Relaxed structures from a DFT study of these cases:
- MoCl5 adsorbed on a full inhibitor layer of butanethiol (bound by BuSH → C4H9S* + H*; 5.1 per nm²) on bare C54-TiSi2(001)
- the reaction [C4H9S]* + MoCl5 → Cl* + [C4H9S]MoCl4 at a full inhibitor layer of butanethiol (bound by BuSH → C4H9S* + H*; 5.1 per nm²) on bare C54-TiSi2(001)
- MoCl5 adsorbed on a full inhibitor layer of butanethiol (bound by BuSH → C4H9S* + H*; 5.1 per nm²), less one molecule per cell, on bare C54-TiSi2(001)
- the reaction MoCl5 → MoCl4* + Cl* at a full inhibitor layer of butanethiol (bound by BuSH → C4H9S* + H*; 5.1 per nm²), less one molecule per cell, on bare C54-TiSi2(001)
- the reaction [C4H9S]* + MoCl5 → Cl* + [C4H9S]MoCl4 at a full inhibitor layer of butanethiol (bound by BuSH → C4H9S* + H*; 5.1 per nm²), less one molecule per cell, on bare C54-TiSi2(001)

They can include metastable forms and reference structures, such as a clean host or a free molecule. Learned potentials proposed many of the starting structures, and made any amorphous part.

A slab (C28ClH71S7Si64Ti32), relaxed in r2SCAN+rVV10 with the first 48 atoms held:
203
Lattice="12.5473 0 0 -1.763 12.492 0 0 0 30" pbc="T T F"
Si 4.962 0.254 6
Ti 2.242 0.781 6
Si 12.07 1.307 6
Si 9.447 1.816 6
Ti 6.727 2.342 6
Si 4.008 2.869 6
Si 1.384 3.377 6
Ti 11.212 3.904 6
Si 8.493 4.43 6
Si 5.869 4.939 6
Ti 3.15 5.465 6
Si 0.43 5.992 6
Si 10.354 6.5 6
Ti 7.634 7.027 6
Si 4.915 7.553 6
Si 2.292 8.062 6
Ti -0.428 8.588 6
Si 9.4 9.115 6
Si 6.776 9.623 6
Ti 4.057 10.15 6
Si 1.338 10.676 6
Si -1.286 11.184 6
Ti 8.542 11.711 6
Si 5.822 12.238 6
Ti 0 0 8.127
Si 9.828 0.527 8.127
Si 7.204 1.035 8.127
Ti 4.485 1.562 8.127
Si 1.765 2.088 8.127
Si 11.689 2.596 8.127
Ti 8.97 3.123 8.127
Si 6.25 3.65 8.127
Si 3.627 4.158 8.127
Ti 0.907 4.684 8.127
Si 10.735 5.211 8.127
Si 8.112 5.719 8.127
Ti 5.392 6.246 8.127
Si 2.673 6.773 8.127
Si 0.049 7.281 8.127
Ti 9.877 7.808 8.127
Si 7.158 8.334 8.127
Si 4.534 8.842 8.127
Ti 1.815 9.369 8.127
Si -0.905 9.896 8.127
Si 9.019 10.404 8.127
Ti 6.299 10.931 8.127
Si 3.58 11.457 8.127
Si 0.956 11.965 8.127
Si 0.94 1.05 10.237
Si 0 3.641 10.234
Si 0.892 8.297 10.237
Si 10.772 8.857 10.249
Si 7.309 12.022 10.237
Si 3.589 0.496 10.256
Ti 10.78 1.563 10.275
Si 8.051 2.091 10.288
Si 5.468 2.54 10.299
Ti 2.692 3.156 10.302
Si 9.918 4.178 10.253
Ti 7.205 4.676 10.312
Si 4.419 5.174 10.258
Si 1.812 5.717 10.275
Ti -0.859 6.234 10.284
Si 8.912 6.825 10.298
Si 6.323 7.286 10.278
Ti 3.58 7.787 10.253
Ti 8.036 9.394 10.333
Si 5.264 9.825 10.256
Si 2.778 10.415 10.33
Ti 0.01 10.943 10.318
Si 9.839 11.422 10.278
Ti 4.575 12.441 10.408
Si 6.513 10.84 12.093
Si 3.112 1.679 12.248
Si 11.398 0.199 12.304
Si 10.263 2.971 12.305
Si -0.408 4.761 12.301
Si 6.304 5.791 12.292
Si 2.739 8.982 12.295
Si 0.378 9.416 12.301
Ti 0.442 2.316 12.419
Ti 9.487 5.525 12.443
Si 3.832 6.456 12.367
Si 11.139 7.576 12.386
Si 8.759 8.208 12.417
Ti 10.404 10.14 12.415
Ti 8.605 0.872 12.523
Si 7.756 3.39 12.488
Ti 4.873 3.728 12.467
Si 2.19 4.494 12.531
Ti 1.215 6.941 12.48
Ti 2.234 11.683 12.492
Si -0.408 12.369 12.455
Ti 5.702 8.416 12.565
Si 5.826 1.116 12.7
H 6.658 6.919 13.264
H 8.593 6.973 13.38
H 5.522 2.392 13.611
H 5.839 4.877 13.577
H 10.609 6.535 13.566
H 4.496 7.258 13.597
Si 8.299 11.258 13.635
H 4.95 0.236 13.748
H 7.109 0.928 13.65
S 3.935 10.041 13.811
S 3.254 3.7 14.421
S 8.584 4.333 14.434
S 0.497 11.495 14.38
S -0.208 1.842 14.621
S 0.54 6.639 14.764
Cl 6.802 8.76 14.756
S 9.428 0.44 14.927
H 0.013 8.978 15.017
H 11.554 4.094 15.095
H 7.139 6.198 15.12
H 4.422 5.67 15.221
H 11.144 7.954 15.243
H 3.217 8.22 15.226
H 5.569 11.784 15.205
H 2.698 1.205 15.274
C 3.252 9.301 15.376
C -0.342 8.066 15.498
H 2.228 9.674 15.45
C 3.607 5.058 15.612
C 7.613 5.352 15.618
C 2.454 0.241 15.724
C 11.71 3.188 15.683
H 2.705 5.672 15.683
H 7.108 1.741 15.917
C 6.249 12.281 15.896
H 10.736 2.846 16.044
H 6.835 4.7 16.025
H 1.472 0.324 16.193
H 9.323 6.481 16.243
H 2.706 12.196 16.218
H 1.01 3.941 16.458
H 5.09 9.264 16.472
C 7.342 0.939 16.631
C 4.084 9.668 16.592
H 6.643 11.533 16.59
C 8.564 5.834 16.702
H 4.188 10.753 16.672
C 1.738 12.283 16.722
C 0.099 3.473 16.844
H 4.874 3.848 16.873
H 6.379 0.588 17.018
C 3.968 4.462 16.962
C -0.181 8.186 17.002
H -0.469 10.317 16.975
H 9.102 4.979 17.127
H 1.484 11.285 17.095
H 0.4 2.537 17.331
H 3.17 3.788 17.291
H 11.55 5.247 17.32
H 0.885 8.212 17.257
H 10.617 9.415 17.276
H 9.141 1.837 17.402
H 7.306 7.437 17.382
H -0.597 7.307 17.505
C -0.862 9.452 17.519
H 4.097 1.675 17.569
H 4.926 6.262 17.652
H 3.171 8.086 17.723
C 8.175 1.49 17.783
H 7.244 3.443 17.826
C 7.849 6.59 17.816
C 3.611 0.755 17.903
C -0.569 4.395 17.858
C 3.47 9.125 17.879
C 4.172 5.55 18.008
H 3.24 6.116 18.099
H 2.553 9.675 18.115
H 2.604 1.042 18.228
H 11.136 3.869 18.323
H 7.101 5.934 18.273
H 9.568 7.744 18.446
H 8.395 0.675 18.483
C 7.47 2.623 18.513
H 1.202 5.468 18.465
H 3.601 12.308 18.786
H 6.524 2.284 18.943
C 0.395 4.892 18.925
C 8.822 7.077 18.881
H 5.326 8.588 18.855
C 4.444 9.204 19.047
C -0.673 9.651 19.016
C 4.368 0.156 19.081
H 4.787 10.229 19.206
H 8.082 3.029 19.322
H 5.506 4.457 19.324
H 9.355 6.237 19.336
H 0.39 9.697 19.271
C 4.562 5.003 19.372
H -1.141 10.575 19.361
H 0.849 4.058 19.467
H 2.073 11.784 19.487
H -1.106 8.823 19.583
H 3.799 4.313 19.745
H -0.1 5.536 19.654
H 8.31 7.621 19.677
H 4.492 0.881 19.889
H 3.987 8.858 19.976
H 4.677 5.805 20.104

A molecule (C4Cl4H9MoS, net moment 1 μB), relaxed in r2SCAN+rVV10:
19
C4Cl4H9MoS
C -0.222 2.182 1.877
C 0.27 1.62 0.551
C -0.786 0.761 -0.132
C -0.368 0.217 -1.49
S 1.109 -0.859 -1.415
H -1.106 2.807 1.736
H -0.491 1.378 2.565
H 0.543 2.791 2.359
H 1.172 1.023 0.716
H 0.56 2.439 -0.117
H -1.073 -0.071 0.516
H -1.694 1.355 -0.292
H -0.046 1.025 -2.152
H -1.168 -0.34 -1.973
Mo 0.71 -2.929 -0.666
Cl -1.592 -2.627 -0.641
Cl 3.004 -3.233 -0.737
Cl 0.726 -3.063 1.582
Cl 0.453 -4.476 -2.289

A slab (C28Cl5H70MoS7Si64Ti32, net moment 2.3 μB), relaxed in r2SCAN+rVV10 with the first 48 atoms held:
207
Lattice="12.5473 0 0 -1.763 12.492 0 0 0 27.5" pbc="T T F"
Si 4.962 0.254 6
Ti 2.242 0.781 6
Si 12.07 1.307 6
Si 9.447 1.816 6
Ti 6.727 2.342 6
Si 4.008 2.869 6
Si 1.384 3.377 6
Ti 11.212 3.904 6
Si 8.493 4.43 6
Si 5.869 4.939 6
Ti 3.15 5.465 6
Si 0.43 5.992 6
Si 10.354 6.5 6
Ti 7.634 7.027 6
Si 4.915 7.553 6
Si 2.292 8.062 6
Ti -0.428 8.588 6
Si 9.4 9.115 6
Si 6.776 9.623 6
Ti 4.057 10.15 6
Si 1.338 10.676 6
Si -1.286 11.184 6
Ti 8.542 11.711 6
Si 5.822 12.238 6
Ti 0 0 8.127
Si 9.828 0.527 8.127
Si 7.204 1.035 8.127
Ti 4.485 1.562 8.127
Si 1.765 2.088 8.127
Si 11.689 2.596 8.127
Ti 8.97 3.123 8.127
Si 6.25 3.65 8.127
Si 3.627 4.158 8.127
Ti 0.907 4.684 8.127
Si 10.735 5.211 8.127
Si 8.112 5.719 8.127
Ti 5.392 6.246 8.127
Si 2.673 6.773 8.127
Si 0.049 7.281 8.127
Ti 9.877 7.808 8.127
Si 7.158 8.334 8.127
Si 4.534 8.842 8.127
Ti 1.815 9.369 8.127
Si -0.905 9.896 8.127
Si 9.019 10.404 8.127
Ti 6.299 10.931 8.127
Si 3.58 11.457 8.127
Si 0.956 11.965 8.127
Si 3.595 0.49 10.232
Si 0.001 3.628 10.25
Si 9.905 4.166 10.247
Ti 3.6 7.809 10.242
Si 5.33 9.855 10.224
Si 0.923 1.034 10.284
Ti 10.775 1.543 10.299
Si 8.061 2.09 10.313
Si 5.452 2.565 10.288
Ti 2.701 3.156 10.322
Ti 7.208 4.658 10.266
Si 4.486 5.212 10.289
Si 1.821 5.735 10.274
Ti -0.877 6.239 10.306
Si 8.925 6.795 10.253
Si 6.3 7.256 10.264
Si 0.879 8.297 10.25
Si 10.75 8.844 10.255
Si 2.766 10.399 10.299
Ti 0.012 10.941 10.332
Si 9.86 11.43 10.258
Si 7.242 12.015 10.296
Ti 4.523 12.481 10.347
Ti 8.044 9.42 10.391
Si 2.942 1.609 12.223
Si 5.678 11.143 12.19
Si 11.366 0.125 12.339
Si 10.217 2.979 12.311
Si -0.407 4.765 12.31
Si 6.779 5.966 12.295
Si 3.844 6.493 12.348
Si 2.747 8.961 12.307
Si 0.346 9.42 12.316
Ti 4.934 3.846 12.405
Ti 9.429 5.48 12.446
Si 10.975 7.534 12.423
Si 8.358 7.973 12.449
Ti 5.74 8.53 12.413
Ti 10.301 10.032 12.439
Ti 2.244 11.656 12.442
Ti 0.377 2.294 12.5
Si 7.694 3.407 12.493
Si 2.196 4.522 12.53
Ti 1.203 6.962 12.489
Ti 8.555 0.884 12.64
Si 5.845 1.136 12.579
Si -0.469 12.266 12.556
Si 7.937 10.914 12.731
H 5.238 2.331 13.373
H 5.957 5.224 13.435
H 4.77 7.226 13.461
H 4.946 0.255 13.594
H 6.978 0.924 13.644
H 10.518 6.504 13.617
H 7.22 8.402 13.621
S 4.006 9.973 13.833
S 3.298 3.79 14.363
S 0.669 11.495 14.413
S 8.563 4.459 14.479
S 8.945 9.998 14.596
S 0.6 6.687 14.738
S 0.022 1.945 14.77
Cl 8.936 0.925 15.104
H 7.225 6.422 15.086
H 2.831 1.254 15.196
H 3.294 6.061 15.16
H 4.888 5.281 15.346
H 0.567 4.205 15.413
H 2.892 8.489 15.381
H 9.498 12.222 15.423
C 3.812 5.153 15.481
H -0.935 8.363 15.51
H 0.708 8.992 15.478
C 3.441 9.423 15.524
C 3.013 0.266 15.625
C 7.749 5.637 15.638
H 4.094 0.118 15.683
Cl 5.888 2.422 15.757
C -0.077 3.432 15.829
H 11.436 3.787 15.776
C 0.108 8.125 15.754
H 2.749 10.207 15.841
H 10.713 11.003 15.832
C 9.639 11.207 15.794
H 9.486 6.86 16
H 7.017 5.053 16.202
H 5.138 8.347 16.291
H 5.331 10.097 16.322
C 4.61 9.288 16.481
C 8.801 6.22 16.569
H 1.337 0.469 16.943
C 3.482 4.802 16.917
C 2.361 0.087 16.98
H 2.396 4.79 17.035
H 9.398 5.405 16.992
Mo 7.651 1.945 17.146
C 8.976 10.987 17.143
H 7.908 11.209 17.062
H 3.854 3.801 17.15
C 0.265 7.774 17.226
H 0.523 11.513 17.214
H 1.373 2.818 17.291
C 0.314 3.096 17.259
H 7.635 7.882 17.293
H 1.254 7.324 17.385
H 9.059 9.931 17.424
H -0.464 7.001 17.489
H -0.247 2.22 17.591
H 3.836 6.812 17.564
C 8.156 7.009 17.704
Cl 9.684 2.757 17.811
H 5.196 5.727 17.807
H 11.259 0.413 17.947
H 3.258 1.842 17.864
C 4.105 5.8 17.88
C 4.113 9.351 17.927
H -0.83 9.489 17.947
H 0.913 9.689 17.936
H 0.701 5.094 17.968
Cl 5.495 12.384 18.002
H 4.176 0.38 18.104
C 3.154 0.775 18.087
H 11.577 4.606 18.094
H 3.282 8.651 18.071
H 3.7 10.349 18.107
C 0.057 4.249 18.223
H 7.397 6.381 18.183
C 0.115 8.971 18.154
C 9.605 11.854 18.229
H 9.962 8.053 18.298
H 10.681 11.652 18.277
C 9.176 7.441 18.746
Cl 6.585 3.137 18.843
H 5.577 8.029 18.825
H 6.072 9.721 18.777
C 5.22 9.055 18.93
H 9.652 6.568 19.2
C 3.669 5.571 19.32
C 2.499 0.587 19.448
H 2.589 5.695 19.427
H 1.484 0.992 19.455
H 8.712 8.024 19.544
H 3.925 4.559 19.641
C 0.185 8.569 19.621
C 8.979 11.617 19.596
H 7.91 11.84 19.58
C 0.282 3.844 19.672
H 0.669 12.017 19.703
H 1.303 3.488 19.827
H 1.142 8.092 19.846
H -0.606 7.858 19.869
H 9.101 10.576 19.906
H -0.401 3.039 19.957
H 4.157 6.27 20.001
H 4.869 9.189 19.954
H 3.068 1.084 20.235
H 0.078 9.432 20.28
H 0.113 4.68 20.354
H 9.44 12.249 20.357

A slab (C28Cl5H70MoS7Si64Ti32, net moment 2.6 μB), relaxed in r2SCAN+rVV10 with the first 48 atoms held:
207
Lattice="12.5473 0 0 -1.763 12.492 0 0 0 27.5" pbc="T T F"
Si 4.962 0.254 6
Ti 2.242 0.781 6
Si 12.07 1.307 6
Si 9.447 1.816 6
Ti 6.727 2.342 6
Si 4.008 2.869 6
Si 1.384 3.377 6
Ti 11.212 3.904 6
Si 8.493 4.43 6
Si 5.869 4.939 6
Ti 3.15 5.465 6
Si 0.43 5.992 6
Si 10.354 6.5 6
Ti 7.634 7.027 6
Si 4.915 7.553 6
Si 2.292 8.062 6
Ti -0.428 8.588 6
Si 9.4 9.115 6
Si 6.776 9.623 6
Ti 4.057 10.15 6
Si 1.338 10.676 6
Si -1.286 11.184 6
Ti 8.542 11.711 6
Si 5.822 12.238 6
Ti 0 0 8.127
Si 9.828 0.527 8.127
Si 7.204 1.035 8.127
Ti 4.485 1.562 8.127
Si 1.765 2.088 8.127
Si 11.689 2.596 8.127
Ti 8.97 3.123 8.127
Si 6.25 3.65 8.127
Si 3.627 4.158 8.127
Ti 0.907 4.684 8.127
Si 10.735 5.211 8.127
Si 8.112 5.719 8.127
Ti 5.392 6.246 8.127
Si 2.673 6.773 8.127
Si 0.049 7.281 8.127
Ti 9.877 7.808 8.127
Si 7.158 8.334 8.127
Si 4.534 8.842 8.127
Ti 1.815 9.369 8.127
Si -0.905 9.896 8.127
Si 9.019 10.404 8.127
Ti 6.299 10.931 8.127
Si 3.58 11.457 8.127
Si 0.956 11.965 8.127
Si 3.577 0.493 10.238
Si 8.044 2.086 10.234
Si -0.006 3.636 10.249
Si 9.889 4.187 10.24
Ti 3.596 7.795 10.244
Si 0.873 8.298 10.246
Si 0.928 1.027 10.262
Si 5.431 2.573 10.268
Ti 2.694 3.148 10.293
Ti 7.185 4.723 10.251
Si 4.493 5.202 10.32
Si 1.831 5.721 10.278
Ti 11.662 6.243 10.313
Si 8.881 6.81 10.262
Si 6.322 7.259 10.267
Si 10.756 8.863 10.254
Ti 8.081 9.373 10.253
Si 5.346 9.909 10.314
Si 2.787 10.397 10.314
Ti 0.009 10.927 10.342
Si 9.844 11.449 10.298
Si 7.214 11.976 10.313
Ti 4.506 12.489 10.342
Ti 10.759 1.563 10.379
Si 3.141 1.676 12.231
Si 7.724 3.356 12.204
Si -0.371 4.763 12.336
Si 2.766 8.972 12.317
Si 0.334 9.386 12.336
Si 7.121 10.63 12.262
Si 11.445 0.173 12.436
Ti 0.492 2.317 12.44
Si 10.28 3.041 12.436
Ti 4.954 3.744 12.43
Si 3.834 6.483 12.356
Si 10.996 7.577 12.388
Si 8.41 8.125 12.396
Ti 5.746 8.464 12.432
Ti 10.254 10.094 12.447
Ti 2.308 11.693 12.45
Ti 8.597 0.907 12.478
Si 2.245 4.487 12.522
Ti 9.46 5.51 12.457
Si 6.807 5.953 12.515
Ti 1.212 6.956 12.479
Si -0.354 12.356 12.512
Si 5.867 1.135 12.677
H 5.728 5.147 13.403
H 4.702 7.201 13.504
H 7.133 0.828 13.594
H 5.554 2.377 13.611
H 10.556 6.589 13.609
H 7.336 8.537 13.58
H 5.011 0.217 13.689
S 4.073 10.046 13.72
Si 8.289 11.59 14.119
Cl 9.52 2.204 14.417
S 3.326 3.682 14.377
S 0.736 11.51 14.403
S 8.164 5.267 14.455
S 0.178 1.779 14.691
S 0.736 6.528 14.726
S 9.619 9.926 14.807
H 3.912 5.926 14.973
H -0.653 8.435 15.24
H 0.286 4.124 15.256
H 2.892 1.183 15.407
C 3.445 9.753 15.442
H 2.369 9.917 15.382
H 8.82 7.385 15.48
H 5.85 4.393 15.631
C 3.783 5.01 15.552
C 3.092 0.164 15.744
H 4.172 0.012 15.784
C -0.071 3.23 15.769
C 8.185 6.547 15.772
C -0.305 7.569 15.806
H 3.013 7.693 15.846
H 4.737 8.061 15.838
H 11.397 3.323 15.916
H 7.164 6.918 15.887
H 10.542 11.858 15.941
H 11.372 6.948 16.041
H 3.904 10.592 15.972
Cl 6.864 0.618 16.097
C 3.756 8.441 16.134
Cl 6.597 9.766 16.083
H 2.925 5.149 16.216
H -1.081 10.376 16.215
C 10.461 10.799 16.19
C 5.04 4.646 16.325
Mo 7.037 12.017 16.684
H 4.638 2.586 16.775
H 5.362 5.547 16.862
H 9.716 5.562 16.925
H 1.365 0.14 16.982
H 1.711 2.989 16.951
C 8.665 5.855 17.042
H 0.845 8.973 16.965
C 0.629 3.067 17.107
C 0.431 7.966 17.086
C 0.647 12.334 17.061
H 8.11 4.921 17.175
H 1.291 7.307 17.236
H 0.662 11.248 17.214
C 4.838 3.515 17.322
Cl 10.157 1.28 17.451
H 0.645 5.171 17.527
C 9.75 10.548 17.501
H 8.75 11.014 17.529
H 0.303 2.139 17.586
C 3.741 8.678 17.647
H 9.527 9.483 17.61
H 6.931 3.072 17.68
H 3.941 3.727 17.916
H 2.772 9.095 17.936
H 4.486 9.442 17.888
C 0.317 4.248 18.019
H 3.357 12.429 17.984
H 3.172 1.564 18.12
H 11.776 4.325 18.129
C 6.03 3.319 18.246
H 3.337 6.61 18.219
H 9.059 7.648 18.168
H 11.227 8.532 18.21
C 3.031 0.496 18.297
C 8.497 6.718 18.287
H 5.041 7.072 18.289
C -0.438 7.9 18.335
H -0.812 6.877 18.445
H 7.447 7.016 18.382
C 4.023 7.427 18.465
H -1.013 10.727 18.68
C 10.499 11.079 18.716
H 10.536 12.171 18.659
C 2.574 12.344 18.739
H 6.223 4.228 18.823
Cl 6.283 11.533 18.85
H 5.862 2.501 18.948
H 2.431 11.28 18.949
H 2.297 0.421 19.107
H 2.053 4.071 19.312
C 0.964 4.129 19.391
H 10.008 5.714 19.478
C 8.954 5.995 19.547
H 3.93 7.632 19.533
H 0.688 9.339 19.511
H 4.722 0.313 19.65
C 0.323 8.31 19.587
H 8.384 5.076 19.7
H 1.192 7.666 19.742
H 0.622 3.227 19.904
H 0.722 4.985 20.025
C 9.841 10.644 20.018
H 9.805 9.553 20.091
H 8.817 11.016 20.078
H 8.831 6.621 20.432
H -0.307 8.248 20.476
H 10.394 11.019 20.881

A slab (C28Cl5H70MoS7Si64Ti32, net moment 2.6 μB), relaxed in r2SCAN+rVV10 with the first 48 atoms held:
207
Lattice="12.5473 0 0 -1.763 12.492 0 0 0 27.5" pbc="T T F"
Si 4.962 0.254 6
Ti 2.242 0.781 6
Si 12.07 1.307 6
Si 9.447 1.816 6
Ti 6.727 2.342 6
Si 4.008 2.869 6
Si 1.384 3.377 6
Ti 11.212 3.904 6
Si 8.493 4.43 6
Si 5.869 4.939 6
Ti 3.15 5.465 6
Si 0.43 5.992 6
Si 10.354 6.5 6
Ti 7.634 7.027 6
Si 4.915 7.553 6
Si 2.292 8.062 6
Ti -0.428 8.588 6
Si 9.4 9.115 6
Si 6.776 9.623 6
Ti 4.057 10.15 6
Si 1.338 10.676 6
Si -1.286 11.184 6
Ti 8.542 11.711 6
Si 5.822 12.238 6
Ti 0 0 8.127
Si 9.828 0.527 8.127
Si 7.204 1.035 8.127
Ti 4.485 1.562 8.127
Si 1.765 2.088 8.127
Si 11.689 2.596 8.127
Ti 8.97 3.123 8.127
Si 6.25 3.65 8.127
Si 3.627 4.158 8.127
Ti 0.907 4.684 8.127
Si 10.735 5.211 8.127
Si 8.112 5.719 8.127
Ti 5.392 6.246 8.127
Si 2.673 6.773 8.127
Si 0.049 7.281 8.127
Ti 9.877 7.808 8.127
Si 7.158 8.334 8.127
Si 4.534 8.842 8.127
Ti 1.815 9.369 8.127
Si -0.905 9.896 8.127
Si 9.019 10.404 8.127
Ti 6.299 10.931 8.127
Si 3.58 11.457 8.127
Si 0.956 11.965 8.127
Si -0.002 3.632 10.242
Si 9.901 4.172 10.234
Si 8.92 6.801 10.247
Ti 3.605 7.802 10.238
Si 0.875 8.301 10.25
Si 5.335 9.871 10.235
Si 3.569 0.503 10.253
Si 0.928 1.027 10.271
Ti 10.776 1.544 10.3
Si 8.048 2.097 10.305
Si 5.449 2.572 10.297
Ti 2.69 3.151 10.307
Ti 7.206 4.66 10.264
Si 4.487 5.196 10.306
Si 1.828 5.726 10.273
Ti -0.877 6.243 10.301
Si 6.302 7.25 10.267
Si 10.746 8.85 10.255
Si 2.759 10.409 10.31
Ti 0.011 10.942 10.335
Si 9.864 11.43 10.257
Si 7.23 12.009 10.295
Ti 8.045 9.421 10.388
Ti 4.52 12.488 10.374
Si 5.64 11.151 12.237
Si 11.406 0.128 12.331
Si 3.091 1.677 12.257
Si 10.245 2.999 12.293
Si -0.398 4.771 12.305
Si 6.77 5.948 12.303
Si 3.833 6.477 12.347
Si 2.756 8.948 12.297
Si 0.354 9.423 12.322
Ti 4.927 3.807 12.45
Ti 9.44 5.495 12.432
Si 10.983 7.544 12.417
Si 8.351 7.974 12.443
Ti 5.725 8.521 12.412
Ti 10.309 10.042 12.445
Ti 0.41 2.303 12.47
Si 7.727 3.429 12.485
Si 2.194 4.504 12.526
Ti 1.2 6.953 12.477
Ti 2.295 11.678 12.479
Si -0.389 12.326 12.548
Ti 8.579 0.906 12.602
Si 5.825 1.203 12.669
Si 7.933 10.935 12.706
H 5.951 5.216 13.455
H 4.766 7.196 13.454
H 7.044 0.944 13.643
H 5.473 2.45 13.587
H 10.516 6.517 13.608
H 7.218 8.401 13.608
H 5.04 0.227 13.669
S 3.995 9.865 13.86
S 3.274 3.746 14.365
S 8.557 4.517 14.444
S 0.698 11.557 14.442
S 8.925 10.009 14.576
S -0.067 1.937 14.71
S 0.548 6.651 14.71
Cl 9.136 1.229 14.986
H 7.134 6.422 15.04
H 3.18 5.998 15.236
H 2.738 8.313 15.211
H -1.05 8.296 15.42
H 0.582 8.961 15.439
H 9.418 12.243 15.404
H 3.963 0.662 15.453
H 2.273 1.236 15.472
H 0.325 4.184 15.486
H 4.76 5.214 15.524
C 3.365 9.166 15.479
H 11.168 3.721 15.622
C 3.677 5.082 15.564
C 7.719 5.681 15.592
C 2.929 0.384 15.658
C -0.011 8.084 15.703
C -0.351 3.385 15.792
C 9.512 11.236 15.808
H 9.357 7.052 15.917
H 2.746 9.979 15.861
H 10.577 11.029 15.949
Cl 4.817 11.941 16.046
Cl 5.981 2.717 16.229
H 7.051 5.05 16.182
H 5.385 9.39 16.224
H 4.745 7.755 16.355
C 8.749 6.343 16.491
C 4.484 8.815 16.45
C 3.224 4.64 16.944
H 9.421 5.576 16.887
H 7.656 11.148 16.893
Mo 7.644 1.34 17.026
H 2.132 4.651 16.98
H 3.544 3.608 17.112
C 8.73 11.039 17.096
C 1.018 12.327 17.063
C -0.14 2.984 17.24
C 0.101 7.755 17.184
H 1.629 11.423 17.161
H -0.023 12.03 17.239
H 7.486 7.907 17.265
H 0.868 2.572 17.362
H -0.624 6.975 17.438
H 1.091 7.326 17.384
H 8.87 10.011 17.448
H 11.707 2.185 17.492
C 8.053 7.052 17.649
H 0.669 9.716 17.835
H 10.578 0.531 17.929
H 4.268 1.116 17.939
Cl 8.995 3.061 17.9
H 4.894 5.529 17.95
H 3.463 6.547 17.912
C 4.049 9.148 17.881
H -1.059 9.45 17.852
H 3.799 10.213 17.914
H 11.236 4.604 18.026
H 0.414 4.912 18.04
C 3.801 5.516 18.047
C 3.232 0.825 18.132
H 2.628 1.736 18.066
H 7.323 6.365 18.092
H 3.132 8.6 18.128
C -0.095 8.974 18.076
C -0.34 4.138 18.216
C 9.163 12.016 18.186
H 10.259 12.077 18.21
H 9.796 8.158 18.314
C 9.03 7.498 18.725
H 6.028 9.445 18.691
H 5.413 7.803 18.914
C 5.132 8.858 18.908
Cl 6.896 0.687 19.117
H 9.536 6.633 19.163
C 3.414 5.022 19.434
C 3.116 0.228 19.528
H 8.523 8.035 19.53
H 3.763 3.998 19.59
H 2.33 5.03 19.567
C -0.013 8.622 19.555
H 7.551 11.538 19.556
C 8.64 11.619 19.559
H 1.976 11.826 19.618
C -0.277 3.66 19.66
H -0.78 7.895 19.832
H 0.96 8.183 19.793
H 0.32 12.438 19.753
H 11.462 2.955 19.862
H 0.671 3.154 19.865
H 4.797 9.126 19.912
H 9.052 10.655 19.867
H 3.852 5.647 20.215
H -0.142 9.505 20.183
H 3.449 0.934 20.289
H 8.909 12.36 20.314
H -0.372 4.489 20.365
